Relaxed structures from a DFT study of an interstitial O2 molecule in amorphous In-Zn oxide (In:Zn = 1:5)

They can include metastable forms and reference structures, such as a clean host or a free molecule. Learned potentials proposed many of the starting structures, and made any amorphous part.

A periodic cell (In12O80Zn60, net moment 2 μB), relaxed in r2SCAN:
152
Lattice="12.2896 0 0 0 12.2896 0 0 0 12.2896" pbc="T T T"
Zn 5.809 0.165 0.082
O 3.904 0.515 0.179
Zn 6.874 3.272 0.248
O 0.801 8.108 0.347
O 0.414 1.451 0.64
O 10.503 6.833 0.612
Zn 11.21 8.783 0.58
O 9.222 9.506 0.639
O 7.201 1.354 0.652
O 10.105 0.449 0.765
O 6.546 7.356 0.911
Zn 2.5 5.06 1.015
O 6.579 10.798 0.953
O 5.756 4.576 1.222
Zn 4.624 7.835 1.217
O 2.985 3.197 1.341
O 10.385 3.66 1.312
Zn 2.815 11.708 1.3
Zn 7.601 8.897 1.395
O 11.548 3.684 1.701
O 0.77 5.655 1.663
O 11.612 10.508 1.72
Zn 9.683 11.046 1.687
O 3.37 6.612 2.043
Zn 1.524 7.448 1.989
Zn 1.491 2.189 2.128
Zn 11.17 1.176 2.183
O 8.617 5.386 2.227
Zn 6.805 5.913 2.232
Zn 8.012 0.973 2.365
Zn 4.738 3.415 2.399
Zn 10.088 6.717 2.48
O 4.788 9.174 2.668
Zn 6.163 10.626 2.808
O 2.79 11.273 3.112
O 7.411 2.59 3.239
O 0.393 0.905 3.3
O 7.447 9.118 3.316
O 9.004 11.831 3.344
O 4.443 1.856 3.517
Zn 0.357 5.083 3.49
O 1.325 8.661 3.468
Zn 3.116 9.381 3.51
Zn 12 9.755 3.45
O 10.225 2.274 3.571
O 10.463 8.473 3.624
In 9.007 3.964 3.67
O 1.233 3.315 3.762
O 10.797 5.584 3.948
Zn 3.529 6.114 3.945
Zn 9.087 9.855 4.026
Zn 4.114 0.024 4.135
Zn 5.688 8.192 4.083
O 4.413 4.444 4.168
O 5.97 11.844 4.269
Zn 1.341 11.958 4.346
O 6.704 6.489 4.418
Zn 6.335 1.595 4.497
Zn 11.987 2.47 4.634
O 1.713 5.822 4.728
Zn 9.484 0.882 4.832
In 3.032 2.811 4.812
O 3.709 7.873 4.92
Zn 10.948 7.272 5.114
Zn 1.746 7.739 5.163
O 0.057 10.718 5.229
O 2.744 0.651 5.388
In 6.075 4.726 5.487
O 8.27 4.103 5.717
O 7.885 0.757 5.896
In 7.729 7.83 5.928
O 6.027 9.115 5.866
O 8.692 9.804 5.914
O 11.009 1.461 5.979
O 5.823 2.674 6.069
O 11.579 4.124 6.207
In 6.818 11.136 6.16
O 0.191 7.522 6.303
O 9.54 6.937 6.439
Zn 9.864 5.008 6.455
Zn 11.804 12.127 6.492
O 2.237 3.462 6.604
In 0.958 5.272 6.618
Zn 4.279 8.745 6.658
Zn 0.511 9.438 6.676
O 2.556 9.76 6.726
O 5.048 5.629 7.044
Zn 2.769 11.751 7.003
O 4.892 11.809 7.082
In 7.769 2.47 7.194
Zn 4.985 1.414 7.352
Zn 11.13 2.705 7.529
O 1.088 0.446 7.654
Zn 3.644 4.533 7.674
Zn 9.427 10.196 7.668
O 7.347 7.33 8.003
O 10.651 11.611 7.983
O 7.504 10.682 8.177
O 2.111 5.585 8.285
In 1.966 2.223 8.399
O 9.464 2.326 8.513
O 4.03 2.725 8.459
O 10.051 5.027 8.486
O 6.574 1.402 8.609
O 7.093 4.078 8.627
Zn 6.197 5.817 8.586
O 4.783 9.006 8.61
O 0.418 9.772 8.575
Zn 2.384 9.517 8.722
In 9.268 6.914 8.776
Zn 6.739 8.994 8.808
Zn 4.788 11.018 8.9
O 0.142 3.154 8.957
Zn 0.181 11.619 9.048
O 9.848 8.858 9.119
O 2.9 11.389 9.167
Zn 10.034 0.639 9.259
Zn 5.745 2.914 9.519
Zn 11.716 4.947 9.504
Zn 7.185 12.134 9.476
Zn 8.744 3.959 9.686
Zn 11.817 8.602 9.809
Zn 1.891 6.306 10.046
O 2.417 8.181 10.051
O 12.188 6.732 10.155
Zn 4.323 7.854 10.206
O 11.733 0.549 10.402
O 5.546 6.367 10.377
O 2.181 1.885 10.551
O 8.626 6.04 10.635
O 5.665 11.535 10.557
O 8.8 12.093 10.555
O 7.284 8.96 10.723
Zn 2.82 12.268 10.84
In 9.157 9.995 10.869
In 0.185 2.462 11.082
O 11.277 9.975 11.186
O 5.248 3.165 11.31
O 11.559 4.349 11.38
O 2.868 5.358 11.438
Zn 7.168 7.04 11.357
O 8.624 3.318 11.55
Zn 4.768 5.062 11.636
Zn 5.798 9.911 11.672
Zn 8.877 1.357 11.845
Zn 2.169 9.138 11.757
Zn 3.528 2.434 11.91
O 4.19 8.884 11.942
Zn 9.685 5.162 12.048
O 1.778 11.053 12.077
Zn 12.249 6.218 12.174
In 12.036 11.721 12.246

A periodic cell (In12O80Zn60, net moment 2 μB), relaxed in HSE06:
152
Lattice="12.2896 0 0 0 12.2896 0 0 0 12.2896" pbc="T T T"
Zn 5.797 0.154 0.094
Zn 6.852 3.21 0.127
O 3.895 0.509 0.193
O 0.802 8.115 0.362
O 7.205 1.335 0.637
O 0.388 1.468 0.636
O 10.499 6.813 0.634
Zn 11.208 8.784 0.584
O 9.216 9.508 0.63
O 10.096 0.449 0.775
O 6.547 7.373 0.858
Zn 2.513 5.066 1.009
O 6.542 10.788 0.969
O 5.738 4.507 1.13
Zn 4.63 7.855 1.227
O 2.991 3.2 1.335
O 10.266 3.662 1.293
Zn 2.816 11.678 1.303
Zn 7.587 8.918 1.393
O 11.409 3.699 1.639
O 0.785 5.644 1.665
O 11.618 10.518 1.724
Zn 9.694 11.036 1.686
Zn 6.873 5.81 1.926
O 3.395 6.604 2.04
Zn 1.545 7.435 1.989
Zn 1.484 2.208 2.114
Zn 11.175 1.154 2.194
Zn 8.04 0.981 2.347
Zn 4.729 3.431 2.404
O 8.593 5.44 2.426
Zn 10.102 6.71 2.515
O 4.82 9.134 2.708
Zn 6.162 10.61 2.839
O 2.824 11.259 3.119
O 7.436 2.572 3.246
O 0.414 0.902 3.282
O 7.463 9.125 3.307
O 9.023 11.827 3.339
Zn 12.024 9.739 3.449
O 4.432 1.882 3.534
Zn 0.382 5.094 3.489
O 1.354 8.656 3.461
Zn 3.151 9.372 3.549
O 10.233 2.29 3.564
O 10.483 8.483 3.641
In 8.986 3.945 3.744
O 1.234 3.313 3.758
Zn 3.558 6.129 3.947
O 10.84 5.593 3.975
Zn 9.087 9.84 4.048
Zn 4.115 0.049 4.138
Zn 5.75 8.178 4.123
O 4.445 4.46 4.176
O 5.969 11.863 4.272
Zn 1.365 11.962 4.333
Zn 6.334 1.612 4.493
Zn 11.991 2.461 4.619
O 1.746 5.808 4.735
O 6.722 6.55 4.684
Zn 9.49 0.872 4.824
In 3.029 2.832 4.808
O 3.719 7.876 4.943
Zn 10.948 7.273 5.135
Zn 1.759 7.723 5.149
O 0.086 10.721 5.225
O 2.745 0.669 5.389
In 6.057 4.758 5.551
O 8.284 4.091 5.76
O 7.889 0.755 5.891
O 6.04 9.168 5.893
O 8.7 9.799 5.93
O 11.022 1.445 5.958
In 7.741 7.852 6.016
O 5.838 2.694 6.066
O 11.57 4.127 6.222
In 6.814 11.157 6.164
O 0.218 7.517 6.295
Zn 9.863 5.023 6.49
O 9.569 6.956 6.5
Zn 11.82 12.121 6.488
O 2.221 3.452 6.591
In 0.95 5.262 6.587
Zn 4.295 8.785 6.657
Zn 0.527 9.431 6.674
O 2.561 9.766 6.734
Zn 2.769 11.751 6.995
O 4.999 5.6 7.111
O 4.882 11.818 7.083
In 7.768 2.456 7.18
Zn 4.985 1.423 7.321
Zn 11.13 2.691 7.509
O 1.096 0.443 7.655
Zn 3.583 4.522 7.703
Zn 9.426 10.206 7.682
O 10.667 11.608 7.974
O 7.361 7.342 8.058
O 7.505 10.703 8.167
O 1.999 5.5 8.32
In 1.945 2.215 8.395
O 3.993 2.695 8.437
O 9.463 2.302 8.478
O 10.067 5.029 8.519
O 6.575 1.396 8.582
O 7.088 4.072 8.61
Zn 6.208 5.82 8.593
O 4.786 9.028 8.626
O 0.413 9.765 8.572
Zn 2.377 9.531 8.725
In 9.293 6.919 8.781
Zn 6.739 9.026 8.807
Zn 4.768 11.039 8.902
O 0.126 3.109 8.961
Zn 0.186 11.616 9.043
O 9.838 8.864 9.138
Zn 10.042 0.626 9.247
O 2.884 11.392 9.186
Zn 5.722 2.906 9.458
Zn 11.764 4.935 9.489
Zn 7.178 12.139 9.476
Zn 8.75 3.919 9.637
Zn 11.809 8.61 9.813
Zn 1.871 6.326 10.043
O 2.414 8.185 10.046
O 12.165 6.735 10.181
Zn 4.319 7.879 10.21
O 11.73 0.534 10.413
O 5.526 6.375 10.369
O 2.163 1.884 10.549
O 8.805 12.082 10.537
O 8.613 6.075 10.613
O 5.658 11.553 10.554
O 7.281 9.004 10.72
In 9.162 10.001 10.876
Zn 2.802 12.274 10.855
In 0.177 2.443 11.072
O 5.213 3.14 11.244
O 11.27 9.98 11.199
Zn 7.151 7.088 11.292
O 11.57 4.332 11.37
O 2.844 5.362 11.427
O 8.62 3.29 11.489
Zn 4.732 5.034 11.558
Zn 5.785 9.93 11.665
Zn 8.878 1.336 11.83
Zn 2.159 9.138 11.756
Zn 3.514 2.419 11.909
Zn 9.767 5.209 11.895
O 4.18 8.896 11.95
O 1.762 11.055 12.087
Zn 12.265 6.236 12.201
In 12.029 11.721 12.253

A periodic cell (In12O80Zn60, charge -1, net moment 1 μB), relaxed in r2SCAN:
152
Lattice="12.2896 0 0 0 12.2896 0 0 0 12.2896" pbc="T T T"
Zn 5.787 0.132 0.113
O 3.882 0.487 0.204
O 10.807 3.853 0.167
Zn 9.34 5.4 0.153
Zn 6.88 3.175 0.309
O 0.792 8.025 0.318
O 0.51 1.534 0.56
Zn 11.253 8.85 0.557
O 10.165 0.466 0.744
O 7.194 1.263 0.742
O 10.547 6.958 0.669
O 9.217 9.595 0.701
O 6.523 7.362 0.946
O 6.476 10.737 0.941
Zn 2.516 5.092 1.017
Zn 4.584 7.819 1.219
O 3.027 3.226 1.327
O 5.852 4.555 1.271
Zn 2.785 11.636 1.283
Zn 7.568 8.945 1.365
O 10.899 3.558 1.462
O 0.769 5.589 1.723
O 11.686 10.501 1.714
Zn 9.8 11.109 1.76
Zn 11.193 1.562 1.975
Zn 1.502 7.408 1.998
Zn 1.532 2.224 2.1
O 8.681 5.405 2.066
O 3.361 6.625 2.116
Zn 6.835 5.949 2.296
Zn 8.047 0.992 2.438
Zn 4.759 3.428 2.409
Zn 10.159 6.812 2.533
O 4.789 9.139 2.701
Zn 6.133 10.615 2.811
O 2.789 11.243 3.104
O 0.37 0.909 3.154
O 7.442 2.654 3.243
O 7.445 9.135 3.305
O 9.013 11.833 3.381
O 4.469 1.852 3.508
Zn 0.324 5.03 3.507
O 1.325 8.64 3.47
Zn 3.12 9.348 3.53
Zn 12.02 9.763 3.461
O 10.224 2.283 3.581
In 9.101 4.019 3.613
O 10.48 8.495 3.687
O 1.242 3.286 3.774
O 10.764 5.587 3.948
Zn 3.522 6.096 3.984
Zn 9.066 9.856 4.045
Zn 4.102 0.022 4.108
Zn 5.741 8.173 4.098
O 4.42 4.432 4.181
O 5.957 11.839 4.269
Zn 1.311 12.002 4.261
O 6.755 6.455 4.357
Zn 6.358 1.612 4.484
Zn 12.024 2.358 4.561
O 1.691 5.804 4.747
Zn 9.507 0.881 4.845
In 3.054 2.797 4.816
O 3.722 7.842 4.959
Zn 10.96 7.259 5.165
Zn 1.756 7.727 5.168
O 0.086 10.747 5.216
O 2.719 0.646 5.349
In 6.116 4.715 5.464
O 8.276 4.107 5.684
O 7.875 0.762 5.875
O 6.047 9.055 5.9
O 8.675 9.848 5.934
O 11.056 1.458 5.954
O 5.812 2.669 6.059
In 7.78 7.848 6.057
In 6.785 11.133 6.153
O 11.537 4.196 6.267
O 0.216 7.54 6.32
O 9.577 6.943 6.472
Zn 11.835 12.125 6.515
O 2.255 3.483 6.591
Zn 9.786 5.014 6.568
In 0.955 5.278 6.64
Zn 4.292 8.653 6.703
Zn 0.536 9.458 6.662
O 2.575 9.714 6.746
O 5.094 5.662 7.017
Zn 2.765 11.709 6.982
O 4.847 11.806 7.073
In 7.758 2.465 7.195
Zn 4.971 1.414 7.354
Zn 11.088 2.716 7.504
O 1.145 0.458 7.639
Zn 3.683 4.562 7.643
Zn 9.359 10.302 7.7
O 10.661 11.655 7.985
O 7.476 7.314 8.12
O 7.387 10.688 8.173
O 2.1 5.513 8.342
In 1.973 2.257 8.375
O 4.043 2.761 8.441
O 9.444 2.281 8.476
O 0.429 9.851 8.548
O 6.543 1.393 8.597
O 7.079 4.05 8.618
O 9.964 4.94 8.569
Zn 6.274 5.818 8.565
O 4.765 8.917 8.653
Zn 2.362 9.41 8.748
O 0.101 3.128 8.933
Zn 6.745 8.954 8.867
Zn 4.771 10.944 8.873
In 9.441 6.933 9.022
Zn 0.236 11.69 9.066
O 9.678 9.024 9.153
O 2.882 11.286 9.188
Zn 10.069 0.665 9.3
Zn 11.766 5.027 9.395
Zn 5.744 2.91 9.537
Zn 7.136 12.138 9.488
Zn 8.703 3.944 9.748
Zn 11.705 8.771 9.73
O 11.462 6.906 9.815
O 2.278 7.999 10.025
Zn 1.958 6.009 10.194
Zn 4.205 7.689 10.247
O 5.587 6.34 10.333
O 11.778 0.63 10.397
O 2.263 1.867 10.504
O 8.769 12.098 10.531
O 5.595 11.548 10.552
O 8.56 5.992 10.79
O 7.235 8.996 10.79
Zn 2.859 12.235 10.824
In 9.117 10.047 10.941
In 0.316 2.6 11.062
O 0.533 4.776 11.058
O 11.267 10.058 11.204
O 5.268 3.124 11.342
Zn 7.102 7.09 11.36
O 8.485 3.15 11.484
O 3.2 5.675 11.624
Zn 5.679 9.902 11.639
Zn 4.978 5.051 11.727
Zn 2.108 9.077 11.696
Zn 8.85 1.289 11.858
Zn 3.555 2.397 11.924
O 4.113 8.835 11.92
O 1.768 11.015 12.048
In 12.059 11.801 12.243
Zn 12.201 6.177 12.266

A periodic cell (In12O80Zn60, charge -1, net moment 1 μB), relaxed in HSE06:
152
Lattice="12.2896 0 0 0 12.2896 0 0 0 12.2896" pbc="T T T"
Zn 5.78 0.125 0.124
O 3.876 0.483 0.21
O 10.783 3.866 0.173
Zn 9.343 5.447 0.182
Zn 6.877 3.159 0.284
O 0.802 8.022 0.321
O 0.494 1.555 0.537
Zn 11.265 8.855 0.553
O 10.168 0.456 0.731
O 7.192 1.251 0.748
O 10.566 6.967 0.697
O 9.207 9.602 0.692
Zn 2.532 5.098 1.011
O 6.528 7.363 0.959
O 6.446 10.731 0.958
Zn 4.596 7.832 1.231
O 3.035 3.229 1.32
O 5.859 4.538 1.261
Zn 2.782 11.616 1.276
O 10.853 3.552 1.435
Zn 7.56 8.961 1.372
O 0.786 5.581 1.726
O 11.694 10.504 1.709
Zn 9.814 11.105 1.752
Zn 11.192 1.556 1.954
Zn 1.52 7.401 1.995
Zn 1.531 2.24 2.074
O 8.687 5.404 2.097
O 3.375 6.622 2.118
Zn 6.835 5.933 2.293
Zn 8.068 1.001 2.435
Zn 4.751 3.44 2.415
Zn 10.156 6.813 2.558
O 4.795 9.126 2.725
Zn 6.132 10.601 2.836
O 0.389 0.901 3.117
O 2.813 11.239 3.101
O 7.468 2.644 3.263
O 7.452 9.136 3.312
O 9.028 11.828 3.376
O 4.467 1.866 3.524
Zn 0.334 5.022 3.507
O 1.339 8.637 3.461
Zn 12.029 9.749 3.456
O 10.225 2.282 3.566
In 9.109 4.016 3.631
Zn 3.132 9.347 3.558
O 10.483 8.502 3.695
O 1.245 3.273 3.771
O 10.774 5.572 3.95
Zn 3.527 6.095 3.987
Zn 4.104 0.039 4.108
Zn 5.759 8.163 4.111
Zn 9.063 9.858 4.062
O 4.419 4.428 4.196
Zn 1.329 12.002 4.24
O 5.957 11.841 4.283
O 6.738 6.438 4.356
Zn 6.363 1.618 4.492
Zn 12.033 2.307 4.514
Zn 9.504 0.887 4.844
In 3.047 2.801 4.812
O 1.695 5.789 4.752
O 3.719 7.838 4.971
Zn 1.754 7.709 5.149
Zn 10.958 7.247 5.167
O 0.103 10.76 5.207
O 2.716 0.655 5.345
In 6.117 4.715 5.469
O 8.276 4.108 5.686
O 7.88 0.761 5.885
O 11.075 1.46 5.936
O 6.056 9.054 5.908
O 8.663 9.859 5.946
O 5.83 2.677 6.063
In 7.78 7.87 6.087
In 6.781 11.141 6.159
O 11.523 4.251 6.322
O 0.223 7.546 6.302
O 9.553 6.954 6.443
Zn 11.847 12.132 6.513
O 2.253 3.476 6.583
Zn 9.757 5.036 6.603
In 0.962 5.275 6.634
Zn 4.295 8.661 6.706
Zn 0.544 9.458 6.65
O 2.579 9.716 6.747
O 5.107 5.642 7.024
Zn 2.768 11.706 6.976
O 4.846 11.81 7.077
In 7.759 2.464 7.194
Zn 4.986 1.419 7.347
Zn 11.099 2.723 7.485
O 1.159 0.465 7.639
Zn 3.68 4.557 7.635
Zn 9.35 10.313 7.713
O 10.668 11.656 7.972
O 7.49 7.318 8.136
O 7.375 10.691 8.166
O 2.095 5.508 8.327
In 1.97 2.262 8.366
O 9.453 2.278 8.446
O 4.029 2.75 8.427
O 0.422 9.852 8.535
O 6.552 1.393 8.59
O 7.075 4.043 8.616
O 9.931 4.96 8.599
Zn 6.286 5.817 8.568
O 4.77 8.921 8.658
Zn 2.35 9.413 8.745
O 0.107 3.119 8.931
Zn 6.748 8.959 8.876
Zn 4.756 10.944 8.875
In 9.425 6.938 9.083
Zn 0.245 11.693 9.055
O 9.656 9.028 9.168
O 2.872 11.282 9.2
Zn 10.077 0.663 9.286
Zn 11.738 5.027 9.399
Zn 5.734 2.902 9.521
Zn 7.128 12.135 9.485
Zn 8.693 3.919 9.744
Zn 11.687 8.784 9.714
O 11.449 6.918 9.801
O 2.28 7.998 10.019
Zn 1.95 6.004 10.182
O 5.584 6.341 10.332
Zn 4.203 7.695 10.251
O 11.785 0.627 10.394
O 2.263 1.871 10.493
O 8.773 12.088 10.511
O 5.593 11.551 10.551
O 8.55 6.016 10.828
O 7.235 9.008 10.797
Zn 2.846 12.239 10.83
In 9.116 10.053 10.948
In 0.33 2.599 11.039
O 0.512 4.773 11.048
O 11.258 10.061 11.205
O 5.262 3.118 11.326
Zn 7.078 7.106 11.367
O 8.471 3.116 11.461
O 3.196 5.657 11.606
Zn 5.676 9.909 11.639
Zn 4.974 5.039 11.713
Zn 2.111 9.072 11.691
Zn 8.835 1.265 11.853
Zn 3.558 2.391 11.92
O 4.113 8.835 11.927
O 1.753 11.017 12.049
In 12.052 11.802 12.232
Zn 12.215 6.175 12.286

A periodic cell (In12O80Zn60, charge -2), relaxed in r2SCAN:
152
Lattice="12.2896 0 0 0 12.2896 0 0 0 12.2896" pbc="T T T"
O 10.359 3.83 0.072
Zn 5.566 0.091 0.34
Zn 6.698 3.136 0.306
Zn 9.309 5.497 0.277
O 3.687 0.505 0.379
O 0.747 8.017 0.397
O 0.264 1.719 0.492
Zn 11.242 8.881 0.596
O 9.158 9.642 0.742
O 9.887 0.646 0.846
O 10.485 7.028 0.753
O 6.987 1.274 0.888
Zn 2.37 5.132 0.906
O 6.513 7.317 1.009
O 6.419 10.733 1.048
O 2.998 3.3 1.23
Zn 10.846 2.339 1.272
O 5.851 4.536 1.336
Zn 4.53 7.724 1.256
Zn 7.553 8.911 1.432
Zn 2.377 11.82 1.566
O 0.63 5.503 1.708
O 11.661 10.542 1.725
Zn 9.818 11.124 1.784
Zn 1.546 2.233 1.929
O 3.265 6.559 2.144
Zn 1.37 7.296 2.077
O 8.7 5.327 2.187
Zn 8.191 0.83 2.276
Zn 4.626 3.457 2.38
Zn 6.867 5.913 2.367
Zn 10.184 6.863 2.615
O 0.935 0.556 2.804
O 4.821 8.965 2.77
Zn 6.093 10.492 2.918
O 10.976 3.057 3.014
O 2.984 11.086 3.237
O 7.458 9.046 3.375
O 9.075 11.725 3.446
O 4.678 1.849 3.49
Zn 0.214 4.76 3.485
O 1.297 8.605 3.486
Zn 12.035 9.794 3.475
Zn 3.143 9.204 3.594
O 8.194 2.173 3.664
O 1.379 3.089 3.721
In 9.316 4.051 3.783
O 10.508 8.548 3.755
Zn 12.16 1.884 4.048
O 10.78 5.698 4.028
Zn 3.423 6.006 4
Zn 4.213 0.032 4.054
Zn 9.051 9.826 4.125
O 4.431 4.404 4.201
Zn 5.741 8.057 4.18
O 6.029 11.768 4.344
O 6.766 6.391 4.416
Zn 1.52 11.883 4.367
Zn 6.492 1.529 4.51
O 1.582 5.682 4.715
In 3.137 2.739 4.824
Zn 9.324 0.81 4.853
O 3.637 7.735 5.034
Zn 1.661 7.599 5.144
Zn 10.964 7.289 5.243
O 0.15 10.764 5.218
O 2.876 0.646 5.386
O 11.046 1.405 5.54
In 6.117 4.687 5.527
O 8.311 4.116 5.72
O 5.87 2.626 6.047
O 5.985 8.978 5.972
O 8.615 9.822 6.009
O 7.847 0.635 6.065
O 11.487 4.249 6.241
In 7.754 7.832 6.153
In 6.726 11.067 6.269
O 0.217 7.539 6.387
Zn 11.77 12.16 6.448
O 9.564 6.984 6.53
O 2.337 3.459 6.593
Zn 9.77 5.066 6.663
In 0.971 5.17 6.674
Zn 0.564 9.449 6.665
Zn 4.226 8.562 6.768
O 2.581 9.724 6.81
Zn 2.804 11.691 7.003
O 5.115 5.653 7.061
In 7.797 2.442 7.222
O 4.836 11.797 7.22
Zn 11.179 2.674 7.294
Zn 5.024 1.428 7.437
O 1.124 0.425 7.558
Zn 3.725 4.527 7.721
Zn 9.335 10.288 7.755
O 10.638 11.669 7.911
O 7.461 7.298 8.215
In 2.05 2.179 8.334
O 9.589 2.246 8.308
O 2.185 5.612 8.289
O 7.349 10.599 8.273
O 4.087 2.743 8.512
O 6.599 1.36 8.637
O 7.16 4.042 8.582
O 9.958 5.013 8.608
Zn 6.287 5.762 8.62
O 0.366 9.805 8.556
O 0.197 3.139 8.747
O 4.677 8.892 8.737
Zn 2.313 9.392 8.793
Zn 6.644 8.895 8.955
Zn 4.667 10.915 9.002
Zn 0.255 11.657 9.026
In 9.398 6.937 9.168
O 9.693 9.007 9.2
Zn 10.059 0.658 9.277
O 2.77 11.278 9.293
Zn 7.047 12.067 9.543
Zn 11.637 4.949 9.573
Zn 6.032 2.854 9.729
Zn 8.801 3.896 9.804
Zn 11.719 8.742 9.814
Zn 1.914 6.03 10.148
O 11.393 6.891 10.122
O 2.173 8.044 10.113
O 11.765 0.547 10.362
O 5.562 6.335 10.351
Zn 4.104 7.64 10.364
O 2.196 1.768 10.48
O 8.758 12.04 10.486
O 5.51 11.558 10.671
In 0.26 2.582 10.863
O 8.499 5.931 10.882
O 7.196 8.971 10.867
O 10.518 3.384 10.955
In 9.087 10.014 10.972
Zn 2.791 12.148 10.979
O 7.818 2.8 11.073
O 0.644 4.779 11.058
O 5.088 3.183 11.338
O 11.226 10.079 11.261
Zn 7.045 7.055 11.42
O 3.198 5.878 11.634
Zn 4.896 5.064 11.735
Zn 5.652 9.892 11.738
Zn 8.566 1.207 11.78
Zn 2.07 9.101 11.823
Zn 3.459 2.356 11.858
O 4.079 8.827 11.999
Zn 12.11 6.216 12.192
O 1.655 11.036 12.204
In 11.974 11.875 12.283

A periodic cell (In12O80Zn60, charge -2), relaxed in HSE06:
152
Lattice="12.2896 0 0 0 12.2896 0 0 0 12.2896" pbc="T T T"
O 10.35 3.819 0.048
Zn 5.564 0.08 0.345
Zn 6.684 3.111 0.292
Zn 9.322 5.495 0.297
O 3.688 0.507 0.374
O 0.753 8.027 0.399
O 0.257 1.711 0.48
Zn 11.245 8.886 0.597
O 9.153 9.653 0.74
O 10.494 7.031 0.765
O 9.866 0.655 0.856
O 6.987 1.262 0.889
Zn 2.387 5.137 0.898
O 6.517 7.319 1.021
O 6.393 10.721 1.065
O 2.994 3.299 1.221
Zn 10.845 2.341 1.255
O 5.842 4.513 1.32
Zn 4.546 7.739 1.276
Zn 7.548 8.924 1.442
Zn 2.387 11.817 1.565
O 0.646 5.508 1.694
O 11.672 10.557 1.717
Zn 9.832 11.13 1.779
Zn 1.537 2.243 1.92
O 3.276 6.558 2.142
Zn 1.389 7.3 2.068
O 8.702 5.314 2.197
Zn 8.226 0.859 2.271
Zn 4.609 3.462 2.388
Zn 6.856 5.881 2.353
Zn 10.167 6.862 2.622
O 0.954 0.563 2.801
O 4.834 8.954 2.801
Zn 6.096 10.482 2.943
O 10.946 3.037 3.007
O 3.005 11.086 3.236
O 7.469 9.046 3.386
O 9.089 11.723 3.443
O 4.664 1.853 3.503
Zn 0.222 4.77 3.466
O 1.312 8.608 3.479
Zn 12.046 9.787 3.469
Zn 3.159 9.206 3.621
O 8.188 2.18 3.669
O 1.363 3.092 3.714
O 10.512 8.558 3.74
In 9.318 4.055 3.79
Zn 12.144 1.88 4.027
O 10.791 5.683 4.011
Zn 3.429 6.01 4.002
Zn 4.214 0.041 4.075
Zn 9.056 9.832 4.136
O 4.399 4.386 4.215
Zn 5.782 8.04 4.189
O 6.708 6.329 4.352
O 6.027 11.768 4.362
Zn 1.538 11.88 4.356
Zn 6.489 1.532 4.51
O 1.58 5.683 4.712
Zn 9.318 0.811 4.85
In 3.108 2.735 4.815
O 3.635 7.732 5.05
Zn 1.662 7.596 5.133
Zn 10.968 7.281 5.218
O 0.163 10.773 5.212
O 2.87 0.652 5.394
O 11.049 1.406 5.54
In 6.106 4.681 5.514
O 8.312 4.113 5.713
O 5.887 2.633 6.045
O 6.005 8.973 5.981
O 8.62 9.857 6.022
O 7.851 0.64 6.074
In 7.771 7.896 6.218
O 11.469 4.284 6.28
In 6.729 11.086 6.278
O 9.531 6.984 6.449
O 0.212 7.555 6.363
Zn 11.781 12.165 6.443
O 2.312 3.45 6.578
In 0.97 5.163 6.65
Zn 9.738 5.088 6.686
Zn 0.568 9.452 6.664
Zn 4.232 8.57 6.769
O 2.584 9.724 6.814
Zn 2.807 11.689 7.014
O 5.131 5.622 7.066
In 7.792 2.446 7.212
O 4.842 11.8 7.222
Zn 11.174 2.681 7.285
Zn 5.03 1.437 7.434
O 1.13 0.432 7.564
Zn 3.712 4.518 7.703
Zn 9.336 10.305 7.778
O 10.647 11.679 7.911
O 7.49 7.303 8.245
In 2.032 2.187 8.329
O 9.578 2.257 8.306
O 2.16 5.592 8.27
O 7.342 10.595 8.269
O 4.052 2.728 8.487
O 6.605 1.359 8.626
O 7.172 4.035 8.576
O 9.943 5.051 8.627
Zn 6.309 5.76 8.615
O 0.362 9.807 8.555
O 4.687 8.89 8.741
O 0.184 3.118 8.755
Zn 2.306 9.397 8.795
Zn 6.647 8.896 8.978
Zn 4.662 10.91 9
Zn 0.252 11.663 9.018
O 9.681 9.005 9.22
Zn 10.065 0.665 9.274
In 9.389 6.938 9.265
O 2.773 11.275 9.297
Zn 7.044 12.065 9.536
Zn 11.63 4.948 9.573
Zn 6.069 2.844 9.732
Zn 8.823 3.846 9.774
Zn 11.708 8.753 9.812
Zn 1.91 6.023 10.132
O 11.393 6.9 10.139
O 2.179 8.039 10.106
O 5.567 6.332 10.346
O 11.765 0.542 10.371
Zn 4.104 7.635 10.373
O 2.186 1.775 10.474
O 8.758 12.033 10.476
O 5.516 11.552 10.666
In 0.261 2.578 10.859
O 8.488 5.95 10.926
O 7.205 8.981 10.881
O 10.528 3.386 10.967
O 0.636 4.774 11.047
In 9.088 10.023 10.984
Zn 2.779 12.159 10.976
O 7.823 2.788 11.067
O 5.087 3.171 11.315
O 11.217 10.087 11.266
Zn 7.023 7.066 11.435
O 3.2 5.864 11.611
Zn 4.894 5.047 11.71
Zn 5.652 9.893 11.74
Zn 8.544 1.184 11.781
Zn 2.08 9.095 11.819
Zn 3.459 2.353 11.852
O 4.084 8.819 12.005
Zn 12.121 6.229 12.192
O 1.658 11.037 12.2
In 11.989 11.867 12.275
